Relaxed crystal structures

YScH2O2 (P-4m2), relaxed in r2SCAN:
{"group": "P-4m2", "cell": {"a": 3.595, "c": 5.101}, "sites": [["Y", "1a", 0, 0, 0], ["Sc", "1c", 0.5, 0.5, 0.5], ["O", "2g", 0, 0.5, 0.2795], ["H", "2g", 0, 0.5, 0.7587]]}

YScH2O2 (I-42d), relaxed in r2SCAN:
{"group": "I-42d", "cell": {"a": 5.094, "c": 10.16}, "sites": [["Y", "4a", 0, 0, 0], ["Sc", "4b", 0, 0, 0.5], ["O", "8d", 0.277, 0.25, 0.125], ["H", "8d", 0.7521, 0.25, 0.125]]}

K2YScO4 (R-3m), relaxed in r2SCAN:
{"group": "R-3m", "cell": {"a": 3.338, "c": 36.898}, "sites": [["Y", "3a", 0, 0, 0], ["Sc", "3b", 0, 0, 0.5], ["K", "6c", 0, 0, 0.248], ["O", "6c", 0, 0, 0.3658], ["O", "6c", 0, 0, 0.1382]]}

YScAl2O6 (P-3m1), relaxed in r2SCAN:
{"group": "P-3m1", "cell": {"a": 3.331, "c": 11.475}, "sites": [["Y", "1a", 0, 0, 0], ["Sc", "1b", 0, 0, 0.5], ["Al", "2d", "1/3", "2/3", 0.2575], ["O", "2d", "1/3", "2/3", 0.0975], ["O", "2d", "1/3", "2/3", 0.4166], ["O", "2c", 0, 0, 0.2577]]}

YScB2N4 (R-3m), relaxed in r2SCAN:
{"group": "R-3m", "cell": {"a": 3.478, "c": 29.638}, "sites": [["Y", "3a", 0, 0, 0], ["Sc", "3b", 0, 0, 0.5], ["N", "6c", 0, 0, 0.2924], ["B", "6c", 0, 0, 0.2476], ["N", "6c", 0, 0, 0.2027]]}

YScO4H2 (R-3m), relaxed in r2SCAN:
{"group": "R-3m", "cell": {"a": 3.366, "c": 27.139}, "sites": [["Y", "3a", 0, 0, 0], ["Sc", "3b", 0, 0, 0.5], ["O", "6c", 0, 0, 0.2918], ["H", "6c", 0, 0, 0.2467], ["O", "6c", 0, 0, 0.2026]]}

Y2ScH3O3 (Imm2), relaxed in r2SCAN:
{"group": "Imm2", "cell": {"a": 3.648, "b": 10.918, "c": 5.154}, "sites": [["Sc", "2a", 0, 0, 0], ["Y", "4d", 0, 0.336, 0.0055], ["O", "2b", 0, 0.5, 0.7267], ["O", "4d", 0, 0.1592, 0.7685], ["H", "2b", 0, 0.5, 0.2514], ["H", "4d", 0, 0.1637, 0.2559]]}

YCu2ScO4 (R-3m), relaxed in r2SCAN:
{"group": "R-3m", "cell": {"a": 3.379, "c": 34.081}, "sites": [["Y", "3a", 0, 0, 0], ["Sc", "3b", 0, 0, 0.5], ["O", "6c", 0, 0, 0.301], ["Cu", "6c", 0, 0, 0.2477], ["O", "6c", 0, 0, 0.1945]]}
